Relaxed point defects in CsK2Au3Sb2 (R-3m)

Each is one defect in a periodic cell, named by the atoms that it adds and removes. Nearby atoms may have rearranged, and its site needn't be the most stable one. Unless it was free, the lattice is the bulk crystal's, which may come from another functional.

One interstitial As atom (AsAu18Cs6K12Sb12, charge -3), loosely relaxed in r2SCAN+rVV10:
49
Lattice="-3.1471 -9.085 7.2478 -9.4414 1.817 7.2478 -9.4414 -1.817 -7.2478" pbc="T T T"
Au -9.519 -3.485 -3.668
K -12.611 -3.626 -1.934
K -6.422 -2.834 -1.825
Sb -12.633 -7.265 -1.716
Sb -15.682 -1.771 -1.629
Sb -9.65 -1.698 -1.644
Cs -9.274 -5.506 -0.25
Cs -0.044 0 0.01
Cs -12.623 -0.336 0.224
Sb -12.418 -3.747 1.555
Sb -6.314 -3.546 1.629
Sb -9.505 -9.072 1.698
K -12.641 -7.306 1.745
K -9.4 -1.831 1.842
K -3.2 -1.771 1.819
K -15.582 -1.787 1.916
Au -14.335 -4.826 3.144
Au -14.296 -9.961 3.526
Au -15.688 -7.276 3.475
Au -10.901 -4.607 3.544
Au -1.696 -4.502 3.508
Au -12.399 -1.921 3.521
Au -11.274 -9.839 3.553
Au -4.755 -4.474 3.598
Au -17.13 -3.99 3.564
Au -17.246 -9.804 3.664
Au -9.48 -7.253 3.654
Au -7.76 -4.421 3.74
Au -6.31 -1.758 3.65
K -12.748 -7.076 5.244
K -6.281 -7.284 5.29
K -19.164 -7.386 5.424
As -15.404 -3.965 5.364
K -9.374 -1.786 5.351
Sb -12.508 -0.054 5.468
Sb -9.381 -5.422 5.607
Sb -16.051 -6.39 5.981
Cs -12.577 -3.626 7.239
Cs -6.27 -3.641 7.22
Cs -9.472 -8.924 7.252
Sb -6.342 -7.366 8.672
Sb -12.514 -7.252 8.859
Sb -9.505 -1.736 8.889
K -15.733 -5.356 9.125
K -9.288 -5.292 9.224
Au -14.102 -8.175 10.784
Au -10.907 -8.171 10.805
Au -17.199 -8.082 10.781
Au -12.581 -5.452 10.82

One interstitial As atom (AsAu18Cs6K12Sb12, charge -1), loosely relaxed in r2SCAN+rVV10:
49
Lattice="-3.1471 -9.085 7.2478 -9.4414 1.817 7.2478 -9.4414 -1.817 -7.2478" pbc="T T T"
Au -9.543 -3.574 -3.765
K -12.602 -3.658 -1.971
K -6.331 -2.797 -1.83
Sb -12.625 -7.248 -1.699
Sb -15.707 -1.816 -1.656
Sb -9.591 -1.8 -1.739
Cs -9.301 -5.543 -0.202
Cs -15.721 -5.367 0.042
Cs -12.578 -0.349 0.155
Sb -12.359 -3.715 1.545
Sb -6.306 -3.581 1.624
Sb -9.48 -9.063 1.681
K -12.632 -7.237 1.847
K -9.375 -1.799 1.803
K -3.196 -1.782 1.79
K -15.727 -1.734 1.917
Au -14.101 -4.255 3.448
Au -17.252 -4.199 3.437
Au -14.266 -9.993 3.518
Au -11.24 -9.909 3.479
Au -1.685 -4.524 3.52
Au -12.434 -1.818 3.519
Au -9.414 -7.251 3.638
Au -10.898 -4.568 3.581
Au -7.821 -4.476 3.644
Au -4.752 -4.489 3.602
Au -6.301 -1.793 3.61
Au -15.838 -7.398 3.694
K -12.583 -7.222 5.301
K -6.274 -7.244 5.341
As -15.662 -3.948 5.299
K -9.411 -1.798 5.294
K -19.027 -7.312 5.366
Sb -12.497 0.02 5.491
Sb -9.374 -5.422 5.599
Sb -15.829 -6.377 6.086
Cs -12.678 -3.682 7.13
Cs -3.161 -9.066 7.227
Cs -9.462 -8.941 7.296
Sb -6.356 -7.21 8.811
Sb -9.587 -1.818 8.796
Sb -12.52 -7.248 8.868
K -15.713 -5.378 9.213
K -9.431 -5.344 9.16
Au -17.169 -8.087 10.749
Au -10.964 -8.164 10.839
Au -7.892 -8.182 10.816
Au -14.089 -8.138 10.806
Au -12.582 -5.439 10.838

One interstitial As atom (AsAu18Cs6K12Sb12, charge +1), loosely relaxed in r2SCAN+rVV10:
49
Lattice="-3.1471 -9.085 7.2478 -9.4414 1.817 7.2478 -9.4414 -1.817 -7.2478" pbc="T T T"
Au -10.919 -6.303 -3.572
Au -9.462 -3.584 -3.636
K -12.612 -3.614 -1.927
K -6.364 -3.54 -1.853
Sb -12.541 -7.265 -1.709
Sb -9.488 -1.792 -1.668
Sb -15.733 -1.736 -1.712
Cs -9.466 -5.452 -0.02
Cs -6.339 -0.006 0.013
Sb -9.467 -9.114 1.624
Sb -6.369 -3.655 1.728
Sb -12.604 -3.606 1.67
K -12.603 -7.324 1.812
K -15.805 -1.777 1.825
K -9.443 -1.795 1.858
K -3.227 -1.806 1.886
As -14.978 -4.974 2.448
Au -8.064 -4.633 3.498
Au -6.329 -1.688 3.525
Au -14.187 -9.989 3.59
Au -11.068 -9.983 3.594
Au -7.891 -9.964 3.607
Au -17.264 -9.908 3.631
Au -9.467 -7.351 3.622
Au -15.679 -7.311 3.555
Au -10.99 -4.599 3.562
Au -4.703 -4.607 3.576
Au -17.381 -4.402 3.645
Au -12.622 -1.688 3.557
Au -11.067 0.861 3.564
Au -13.627 -4.19 4.374
K -6.289 -7.296 5.313
K -18.862 -7.231 5.32
K -9.498 -1.791 5.327
K -12.627 -7.336 5.358
Sb -15.705 -5.404 5.492
Sb -9.556 -5.527 5.575
Sb -12.626 0.021 5.589
Cs -6.448 -3.679 6.641
Cs -15.767 -9.072 7.217
Cs -12.543 -3.581 7.606
Sb -6.311 -7.328 8.828
Sb -12.648 -7.275 8.888
Sb -9.503 -1.73 8.865
K -15.777 -5.47 9.105
K -9.412 -5.423 9.127
Au -11.059 -8.148 10.849
Au -12.623 -5.498 10.886
Cs -12.601 -7.255 14.453

One interstitial As atom (AsAu18Cs6K12Sb12, atomic moments summing to 0.5 μB), loosely relaxed in r2SCAN+rVV10:
49
Lattice="-3.1471 -9.085 7.2478 -9.4414 1.817 7.2478 -9.4414 -1.817 -7.2478" pbc="T T T"
Au -9.49 -3.574 -3.718
K -12.608 -3.634 -1.97
K -6.311 -2.804 -1.818
Sb -12.632 -7.246 -1.704
Sb -15.736 -1.78 -1.695
Sb -9.552 -1.762 -1.738
Cs -9.361 -5.477 -0.142
Cs -15.725 -5.387 -0.032
Cs -12.568 -0.389 0.189
Sb -12.438 -3.755 1.579
Sb -6.305 -3.57 1.623
Sb -9.445 -9.049 1.666
K -12.611 -7.266 1.818
K -9.404 -1.802 1.828
K -3.173 -1.797 1.8
K -15.739 -1.715 1.882
K -6.28 -7.17 1.972
Au -17.151 -4.266 3.447
Au -14.238 -4.325 3.389
Au -14.237 -9.996 3.516
Au -11.189 -9.902 3.481
Au -9.415 -7.236 3.622
Au -10.916 -4.558 3.588
Au -7.833 -4.47 3.628
Au -4.75 -4.483 3.594
Au -1.65 -4.519 3.558
Au -12.481 -1.878 3.563
Au -6.302 -1.773 3.589
Au -15.794 -7.412 3.674
K -19.085 -7.32 5.335
K -6.278 -7.254 5.335
K -12.577 -7.201 5.265
K -9.402 -1.8 5.317
As -15.618 -3.975 5.41
Sb -12.485 0.004 5.48
Sb -9.38 -5.418 5.587
Sb -15.899 -6.383 6.053
Cs -3.162 -9.071 7.228
Cs -12.59 -3.613 7.193
Cs -9.466 -8.936 7.306
Sb -12.569 -7.212 8.833
Sb -6.338 -7.222 8.812
Sb -9.509 -1.825 8.87
K -9.431 -5.364 9.138
Au -17.155 -8.097 10.74
Au -11.022 -8.158 10.817
Au -7.899 -8.177 10.799
Au -14.088 -8.133 10.8
Au -12.608 -5.404 10.804

One interstitial As atom (AsAu48Cs16K32Sb32, charge +2, atomic moments summing to 0.5 μB), relaxed in r2SCAN+rVV10:
129
Lattice="12.5886 -7.268 -7.2478 0 14.536 -7.2478 12.5886 7.268 7.2478" pbc="T T T"
Au 12.627 5.486 -10.854
Au 11.096 8.193 -10.904
Au 9.447 10.865 -10.883
Au 11.09 2.775 -10.813
Au 14.227 8.188 -10.806
Au 17.167 8.318 -10.827
K 6.291 10.886 -9.196
K 12.621 0.021 -9.136
K 9.468 5.477 -9.141
K 15.721 5.455 -9.134
K 12.614 10.911 -9.131
K 18.864 10.991 -9.102
Sb 18.93 7.291 -9.003
Sb 12.6 -3.638 -8.926
Sb 9.468 1.844 -8.93
Sb 15.779 1.85 -8.896
Sb 6.287 7.289 -8.933
Sb 12.618 7.304 -8.893
Sb 9.499 12.705 -8.945
Sb 15.738 12.734 -8.911
Sb 22.02 12.753 -8.885
Cs 9.475 9.068 -7.285
Cs 12.618 3.648 -7.242
Cs 18.9 3.592 -7.169
Cs 15.713 9.109 -7.168
Cs 18.873 14.544 -7.221
Cs 22.129 9.134 -6.903
Sb 12.627 0.011 -5.596
Sb 15.763 5.448 -5.59
Sb 9.484 5.453 -5.601
Sb 6.308 10.767 -5.638
Sb 12.598 10.889 -5.575
Sb 18.881 10.883 -5.576
K 12.529 -3.597 -5.374
K 9.463 1.816 -5.388
K 6.309 7.174 -5.379
K 9.473 12.645 -5.407
K 3.197 12.73 -5.411
K 15.739 12.69 -5.359
K 15.749 1.818 -5.343
K 12.606 7.259 -5.349
K 18.894 7.265 -5.301
K 22.048 12.719 -5.326
As 6.789 14.841 -4.67
Au 7.99 -0.982 -3.751
Au 6.294 1.965 -3.766
Au 14.185 -0.949 -3.664
Au 3.215 7.342 -3.663
Au 9.422 7.297 -3.667
Au 14.085 15.444 -3.687
Au 15.73 -3.62 -3.611
Au 11.059 -0.877 -3.634
Au 17.308 -0.899 -3.621
Au 20.44 -0.889 -3.602
Au 12.614 1.823 -3.626
Au 18.894 1.81 -3.594
Au 14.181 4.547 -3.628
Au 17.312 4.547 -3.616
Au 20.456 4.549 -3.607
Au 4.686 4.568 -3.637
Au 7.915 4.557 -3.644
Au 11.038 4.555 -3.632
Au 22.044 7.239 -3.58
Au 15.746 7.262 -3.621
Au 1.622 10.007 -3.607
Au 7.893 9.973 -3.62
Au 11.036 9.976 -3.622
Au 14.165 10 -3.602
Au 17.31 9.992 -3.617
Au 20.438 10.011 -3.585
Au 6.372 12.53 -3.613
Au 12.614 12.692 -3.603
Au 18.884 12.72 -3.63
Au 11.134 15.416 -3.629
Au 17.255 15.414 -3.614
Au 20.462 15.44 -3.632
Au 15.72 18.105 -3.649
Au 4.774 10.068 -3.549
Au 8.402 15.738 -3.013
K 3.127 1.833 -1.951
K 9.455 1.832 -1.928
K 15.746 1.824 -1.903
K 22.02 1.852 -1.887
K 6.31 7.303 -1.882
K 12.599 7.278 -1.908
K 9.515 12.658 -1.852
K 15.752 12.704 -1.893
K 12.545 18.147 -1.855
K 18.896 7.281 -1.848
Sb 12.596 3.647 -1.672
Sb 6.301 3.706 -1.703
Sb 18.879 3.651 -1.658
Sb 9.457 9.087 -1.666
Sb 15.741 9.085 -1.664
Sb 15.644 19.945 -1.719
Sb 12.615 14.518 -1.631
Cs 6.221 -0.032 -0.685
Cs 12.607 -0.025 -0.047
Cs 15.728 5.447 -0.027
Cs 3.159 5.485 -0.031
Cs 9.429 5.471 -0.048
Cs 22.04 5.459 -0.017
Cs 12.593 10.887 0.022
Cs 18.891 10.902 -0.027
Cs 15.724 16.353 -0.015
Sb 15.71 1.754 1.639
Sb 3.059 1.856 1.619
Sb 12.527 7.264 1.639
Sb 9.457 1.797 1.718
Sb 22.052 1.77 1.662
Sb 18.875 7.249 1.718
Sb 6.297 7.265 1.676
Sb 9.438 12.707 1.676
Sb 15.709 12.749 1.663
Sb 12.655 18.195 1.696
K 6.265 3.674 1.836
K 18.876 3.594 1.863
K 12.645 3.656 1.87
K 9.424 9.084 1.894
K 15.709 9.082 1.858
K 12.601 14.54 1.926
Au 17.156 6.266 3.471
Au 9.481 3.728 3.626
Au 10.972 6.28 3.554
Au 14.094 6.378 3.601
Au 12.533 9.052 3.638
Au 11.02 11.811 3.628
Au 14.16 11.817 3.616
Cs 12.58 7.257 7.231
